Relaxed surfaces of PaVO5 (Pbcm)

Miller indices refer to the conventional cell with roughly a = 4.2 Å, b = 12.4 Å, c = 7.2 Å. A slab's termination, or an adsorbate's site, needn't be the most stable one. Unless it was free, the lattice is the bulk crystal's, which may come from another functional.

A (011) slab (80 O, 16 Pa and 16 V atoms), relaxed in r2SCAN+rVV10:
112
Lattice="8.3496 0 0 0 14.3078 0 0 0 27.594" pbc="T T F"
O 4.449 6.503 7.761
O 0.227 6.592 7.801
O 4.392 9.371 7.961
O 0.191 9.451 8.028
O 7.447 0.419 8.08
O 4.326 2.163 8.427
O 0.221 2.692 8.526
O 1.982 0.669 8.631
O 2.24 4.646 8.775
O 6.3 4.578 8.876
Pa 4.266 4.654 8.884
Pa 0.091 4.801 8.944
V 4.752 7.849 8.866
V 0.599 7.943 8.913
V 0.216 1.027 9.024
O 2.19 7.939 8.98
O 6.338 7.879 9.033
O 2.222 11.258 9.128
O 6.347 11.28 9.15
V 3.596 0.879 9.209
Pa 4.279 11.061 9.22
Pa 0.103 11.13 9.332
O 4.284 13.587 9.445
O 0.244 13.268 9.855
O 4.32 6.475 10.227
O 0.214 6.538 10.29
O 4.378 9.213 10.443
O 0.272 9.196 10.48
O 8.262 1.343 10.824
O 3.653 1.345 10.869
O 4.062 3.968 11.03
O 8.339 4.019 11.051
O 4.334 11.506 11.427
O 0.108 11.424 11.601
O 6.285 13.677 11.937
Pa 0.073 13.627 11.975
Pa 4.246 13.655 12.036
O 6.258 2.624 12.112
V 4.754 9.762 12.145
O 2.202 13.557 12.099
V 7.837 2.654 12.227
V 0.576 9.702 12.193
O 6.336 9.756 12.162
V 3.61 2.728 12.338
Pa 4.292 5.932 12.329
O 6.374 5.924 12.332
O 2.16 9.766 12.289
O 2.027 2.733 12.436
Pa 0.118 5.888 12.41
O 2.201 5.93 12.386
O 0.118 8.071 12.904
O 4.316 8.12 12.851
O 8.218 1.205 13.348
O 4.139 1.264 13.34
O 8.131 3.872 13.59
O 4.096 3.951 13.559
O 4.404 10.416 13.947
O 0.089 10.338 13.978
O 0.047 13.025 14.197
O 4.318 13.084 14.189
O 4.068 6.218 14.633
O 8.22 6.169 14.686
Pa 4.068 8.401 15.127
O 2.159 11.556 15.101
O 2.026 4.523 15.248
O 1.985 8.359 15.151
O 6.162 8.365 15.205
Pa 8.243 8.357 15.208
V 0.576 11.561 15.199
V 3.61 4.587 15.344
V 4.698 11.635 15.31
O 1.984 0.732 15.438
O 6.199 4.533 15.375
V 7.782 4.527 15.392
O 6.278 11.665 15.425
Pa 8.289 0.634 15.501
O 6.25 0.612 15.6
Pa 4.112 0.662 15.562
O 4.078 2.865 15.936
O 8.201 2.783 16.11
O 0.124 10.321 16.507
O 4.196 10.27 16.486
O 0.533 12.944 16.668
O 4.273 12.946 16.713
O 3.914 5.093 17.057
O 8.157 5.076 17.094
O 3.972 7.751 17.247
O 8.215 7.814 17.31
O 3.942 1.021 17.682
O 8.251 0.702 18.092
Pa 4.082 3.159 18.205
Pa 8.256 3.227 18.317
V 0.59 13.409 18.328
O 1.963 3.031 18.409
O 6.188 3.009 18.387
O 6.197 6.41 18.504
V 3.97 13.262 18.513
V 3.587 6.346 18.624
O 1.995 6.35 18.557
Pa 4.095 9.488 18.593
V 7.784 6.44 18.671
Pa 8.27 9.634 18.653
O 6.236 9.711 18.661
O 1.946 9.643 18.762
O 2.204 13.62 18.906
O 3.965 11.597 19.011
O 8.21 12.126 19.11
O 3.995 4.837 19.509
O 5.088 13.869 19.457
O 8.144 4.918 19.576
O 3.958 7.697 19.736
O 8.087 7.785 19.776

A (100) slab (60 O, 12 Pa and 12 V atoms), relaxed in r2SCAN+rVV10:
84
Lattice="7.2534 0 0 0 12.3329 0 0 0 28.1788" pbc="T T F"
O 0 9.25 7.762
O 3.627 9.25 7.762
O 1.813 0.495 7.869
O 5.44 5.671 7.869
V 0 9.25 9.324
V 3.627 9.25 9.324
Pa 1.813 0.379 9.691
Pa 5.44 5.788 9.691
O 3.789 7.426 9.749
O 7.092 7.426 9.749
O 0.162 11.073 9.749
O 3.465 11.073 9.749
O 1.813 8.897 9.756
O 5.44 9.602 9.756
O 4.021 1.326 9.981
O 6.859 1.326 9.981
O 0.394 4.841 9.981
O 3.233 4.841 9.981
O 1.813 2.676 10.085
O 5.44 3.491 10.085
Pa 1.813 6.542 10.108
Pa 5.44 11.957 10.108
V 0 3.083 10.494
V 3.627 3.083 10.494
O 1.813 0.301 11.863
O 5.44 5.866 11.863
O 0 9.25 11.988
O 3.627 9.25 11.988
O 0 3.083 12.076
O 3.627 3.083 12.076
O 1.813 6.513 12.126
O 5.44 11.986 12.126
V 0 9.25 13.572
V 3.627 9.25 13.572
Pa 1.813 0.378 13.904
Pa 5.44 5.789 13.904
O 3.925 7.455 14.001
O 6.956 7.455 14.001
O 1.813 8.842 13.962
O 5.44 9.658 13.962
O 0.298 11.044 14.001
O 3.329 11.044 14.001
O 3.925 1.289 14.178
O 6.956 1.289 14.178
O 1.813 2.675 14.216
O 5.44 3.491 14.216
O 0.298 4.878 14.178
O 3.329 4.878 14.178
Pa 1.813 6.544 14.275
Pa 5.44 11.955 14.275
V 0 3.083 14.607
V 3.627 3.083 14.607
O 1.813 0.347 16.053
O 5.44 5.82 16.053
O 0 9.25 16.103
O 3.627 9.25 16.103
O 0 3.083 16.191
O 3.627 3.083 16.191
O 1.813 6.467 16.316
O 5.44 12.032 16.316
V 0 9.25 17.685
V 3.627 9.25 17.685
Pa 1.813 0.376 18.071
Pa 5.44 5.791 18.071
O 1.813 8.842 18.094
O 5.44 9.657 18.094
O 4.021 7.492 18.198
O 6.859 7.492 18.198
O 0.394 11.007 18.198
O 3.233 11.007 18.198
O 3.789 1.26 18.43
O 7.092 1.26 18.43
O 1.813 2.731 18.423
O 5.44 3.436 18.423
O 0.162 4.907 18.43
O 3.465 4.907 18.43
Pa 1.813 6.545 18.488
Pa 5.44 11.954 18.488
V 0 3.083 18.854
V 3.627 3.083 18.854
O 1.813 6.661 20.31
O 5.44 11.838 20.31
O 0 3.083 20.416
O 3.627 3.083 20.416

A (001) slab (40 O, 8 Pa and 8 V atoms), relaxed in r2SCAN+rVV10:
56
Lattice="4.1748 0 0 0 12.3329 0 0 0 30.0068" pbc="T T F"
O 0.12 4.683 7.626
O 2.249 2.94 7.69
V 3.812 2.985 8.011
O 0.125 1.266 8.053
O 2.212 5.877 9.433
Pa 0.133 5.689 9.528
O 0.228 9.81 9.471
O 2.17 12.014 9.485
Pa 0.078 12.034 9.553
O 3.988 3.441 9.71
O 0.119 7.418 10.942
O 4.079 1.312 11.131
V 0.542 9.268 11.103
O 2.131 9.227 11.21
O 2.042 3.097 11.556
V 3.629 3.065 11.587
O 0.174 11.072 11.613
O 4.097 4.892 11.657
O 2.025 6.489 13.149
O 0.149 8.828 13.111
Pa 0.103 0.332 13.2
O 2.183 0.326 13.201
Pa 4.106 6.551 13.156
O 4.05 2.691 13.268
O 0.079 11.048 14.685
O 4.064 4.874 14.751
V 0.521 9.228 14.833
O 2.106 9.258 14.883
O 2.069 3.075 15.124
V 3.653 3.104 15.174
O 4.096 1.285 15.322
O 0.111 7.458 15.255
O 0.125 9.642 16.738
O 1.992 12.007 16.806
Pa 4.072 12.001 16.806
O 4.026 3.505 16.896
Pa 0.069 5.782 16.85
O 2.149 5.844 16.858
O 0.078 7.441 18.35
O 4.001 1.261 18.394
V 0.546 9.268 18.42
O 2.133 9.236 18.45
O 2.044 3.106 18.796
V 3.633 3.065 18.904
O 0.096 11.021 18.876
O 4.056 4.915 19.064
O 0.187 8.892 20.296
O 2.005 0.318 20.522
Pa 4.097 0.299 20.454
O 3.947 2.523 20.535
Pa 4.042 6.644 20.479
O 1.963 6.456 20.574
V 0.363 9.348 21.996
O 4.05 11.067 21.954
O 1.925 9.393 22.317
O 4.055 7.65 22.381

A (110) slab (60 O, 12 Pa and 12 V atoms), relaxed in r2SCAN+rVV10:
84
Lattice="7.2534 0 0 0 13.0204 0 0 0 29.3751" pbc="T T F"
O 3.673 11.014 7.273
O 7.207 11.014 7.273
V 3.698 10.659 8.792
V 7.182 10.659 8.792
O 0.149 8.885 8.937
O 3.477 8.885 8.937
O 1.813 1.502 9.088
O 5.44 10.684 9.422
O 1.813 10.663 9.506
O 3.65 12.313 9.762
O 7.23 12.313 9.762
Pa 1.813 8.595 10.156
Pa 1.813 0.475 10.587
O 5.44 6.096 10.572
Pa 5.44 12.716 10.835
O 1.813 6.732 11.039
O 3.999 1.252 11.358
O 6.881 1.252 11.358
O 0.213 9.441 11.725
O 3.413 9.441 11.725
O 1.813 2.436 11.877
O 5.44 3.205 12.157
Pa 5.44 5.53 12.313
V 0.017 2.721 12.402
V 3.61 2.721 12.402
O 0.337 4.521 12.387
O 3.289 4.521 12.387
O 1.813 12.531 12.588
O 5.44 11.919 12.756
O 3.893 7.13 13.027
O 6.988 7.13 13.027
Pa 1.813 6.071 13.055
V 0.011 8.887 13.271
V 3.615 8.887 13.271
O 1.813 8.394 13.537
O 5.44 9.21 13.596
O 0.06 2.225 13.916
O 3.567 2.225 13.916
O 0.288 10.459 14.251
O 3.339 10.459 14.251
O 5.44 4.982 14.436
Pa 1.813 12.083 14.603
Pa 5.44 11.28 14.772
O 1.813 5.361 14.939
O 3.915 12.904 15.124
O 6.966 12.904 15.124
O 3.687 8.118 15.459
O 7.193 8.118 15.459
O 1.813 1.133 15.779
O 5.44 1.949 15.838
V 3.638 1.456 16.104
V 7.242 1.456 16.104
O 0.266 3.213 16.349
O 3.361 3.213 16.349
Pa 5.44 4.272 16.32
O 1.813 11.445 16.619
O 5.44 10.832 16.787
O 3.964 5.822 16.988
O 6.916 5.822 16.988
V 3.644 7.622 16.973
V 7.236 7.622 16.973
Pa 1.813 4.813 17.062
O 1.813 7.138 17.218
O 5.44 7.907 17.498
O 3.84 0.902 17.65
O 7.04 0.902 17.65
O 0.372 9.091 18.017
O 3.255 9.091 18.017
O 5.44 3.612 18.336
Pa 1.813 10.648 18.54
O 1.813 4.248 18.804
Pa 5.44 9.868 18.788
Pa 5.44 1.748 19.219
O 0.024 11.051 19.613
O 3.603 11.051 19.613
O 5.44 12.7 19.869
O 1.813 12.679 19.953
O 5.44 8.841 20.287
O 3.776 1.459 20.438
O 7.104 1.459 20.438
V 0.071 12.705 20.583
V 3.556 12.705 20.583
O 0.046 12.35 22.102
O 3.58 12.35 22.102

A (031) slab (120 O, 24 Pa and 24 V atoms), relaxed in r2SCAN+rVV10:
168
Lattice="8.3496 0 0 0 25.0122 0 0 0 26.9339" pbc="T T F"
O 4.848 1.528 7.898
O 7.812 1.553 7.879
O 2.09 20.159 8.29
O 6.247 20.19 8.275
O 2.146 1.518 8.475
O 0.293 12.796 8.595
O 3.854 12.782 8.572
O 6.22 14.279 8.63
Pa 4.169 20.231 8.747
Pa 8.342 20.259 8.718
O 0.034 9.591 8.833
O 4.064 9.568 8.844
O 0.052 22.31 8.86
O 4.196 22.291 8.876
V 0.478 1.551 9.08
V 3.818 1.56 9.087
O 0.122 5.398 9.21
O 4.248 5.395 9.2
O 6.208 7.578 9.299
V 4.588 14.071 9.294
V 7.844 14.06 9.302
O 8.284 18.252 9.343
O 2.026 7.537 9.363
O 4.157 18.206 9.405
Pa 4.108 7.558 9.513
Pa 8.285 7.568 9.499
O 3.737 15.545 9.476
O 0.295 15.557 9.49
O 0.194 2.865 10.225
O 4.098 2.87 10.233
O 0.144 0.265 10.255
O 4.087 0.266 10.264
O 6.28 10.97 10.257
Pa 0.039 11.017 10.356
Pa 4.198 11.008 10.36
O 2.123 11.182 10.523
O 6.464 16.767 10.559
V 8.029 17.018 10.607
V 3.61 17.058 10.646
O 2.034 17.215 10.715
O 6.222 4.573 10.76
V 0.49 4.728 10.776
V 4.639 4.698 10.751
O 4.121 20.712 10.832
O 8.274 20.717 10.812
O 2.077 4.729 10.882
O 7.712 13.342 10.855
O 4.712 13.365 10.85
O 2.119 23.045 10.919
Pa 0.037 23.062 10.901
Pa 4.208 23.054 10.905
O 6.296 23.103 10.894
O 4.252 8.939 11.324
O 0.085 8.952 11.312
O 0.07 6.426 11.474
O 4.352 6.41 11.474
O 4.059 18.4 11.992
O 8.189 18.399 11.967
O 4.039 15.896 12.115
O 6.235 1.602 12.163
O 0.087 15.886 12.17
O 2.062 1.622 12.274
Pa 4.151 1.635 12.311
Pa 8.317 1.642 12.294
O 0.002 3.926 12.509
O 4.246 3.914 12.532
O 2.086 20.145 12.574
V 3.671 20.152 12.598
O 6.245 20.19 12.568
V 7.829 20.157 12.576
V 0.5 7.793 12.734
O 2.083 7.753 12.708
V 4.696 7.8 12.745
O 6.279 7.824 12.739
O 0.066 11.522 12.66
O 4.276 11.521 12.681
O 2.007 13.733 12.799
O 4.106 24.458 12.793
O 8.247 24.463 12.79
Pa 4.085 13.808 13.028
Pa 8.247 13.823 13.031
O 4.044 21.959 12.974
O 8.241 21.96 12.962
O 6.178 13.941 13.182
O 6.346 17.152 13.752
Pa 0.09 17.285 13.906
Pa 4.278 17.271 13.903
O 0.131 9.134 13.96
O 4.284 9.134 13.972
O 0.069 6.636 14.141
O 4.277 6.63 14.144
O 2.168 17.36 14.135
O 2.091 23.341 14.226
V 3.675 23.3 14.2
O 6.245 23.27 14.194
V 7.828 23.293 14.189
V 0.504 10.942 14.336
O 4.109 19.571 14.274
O 8.249 19.572 14.253
O 4.173 2.155 14.425
O 8.279 2.167 14.402
O 2.089 10.948 14.36
V 4.695 10.936 14.358
O 6.279 10.903 14.366
Pa 0.024 4.446 14.622
Pa 4.207 4.439 14.64
O 2.112 4.459 14.66
O 6.29 4.479 14.77
O 0.136 15.198 14.819
O 4.087 15.207 14.764
O 0.116 12.693 14.942
O 4.336 12.694 14.967
O 4.105 24.668 15.46
O 8.173 24.683 15.46
O 4.089 22.141 15.622
O 8.273 22.154 15.61
O 2.055 8.048 16.015
Pa 4.138 8.032 16.033
O 6.228 7.99 16.04
Pa 8.316 8.039 16.029
O 2.097 1.352 16.051
O 0.054 10.382 16.101
O 4.25 10.376 16.122
O 7.813 17.728 16.084
O 4.812 17.752 16.078
V 3.685 1.353 16.158
V 7.885 1.383 16.182
O 6.302 1.508 16.174
O 2.141 13.878 16.218
V 0.565 14.036 16.288
V 4.495 14.075 16.327
O 6.06 14.326 16.375
O 2.052 19.911 16.411
Pa 4.136 20.077 16.578
Pa 8.326 20.085 16.574
O 0.077 3.211 16.701
O 3.981 3.217 16.709
O 0.088 5.816 16.67
O 4.03 5.816 16.678
O 6.245 20.123 16.677
O 3.88 15.536 17.444
Pa 0.066 23.536 17.421
Pa 4.24 23.525 17.435
O 0.018 12.887 17.529
O 0.438 15.548 17.458
O 4.24 12.841 17.591
V 4.68 17.033 17.632
V 7.937 17.023 17.64
O 6.316 23.515 17.635
O 2.149 23.556 17.571
O 4.053 0.683 17.724
O 8.277 0.686 17.734
V 0.357 4.521 17.847
V 3.696 4.53 17.854
O 4.123 8.783 18.074
O 8.328 8.803 18.058
O 0.111 21.525 18.09
O 4.141 21.502 18.101
Pa 4.183 10.835 18.215
Pa 0.005 10.862 18.187
O 6.304 16.814 18.304
O 3.881 18.297 18.339
O 0.321 18.311 18.362
O 2.028 4.563 18.459
O 2.085 10.934 18.644
O 6.277 10.904 18.659
O 7.677 4.553 19.036
O 4.712 4.528 19.055
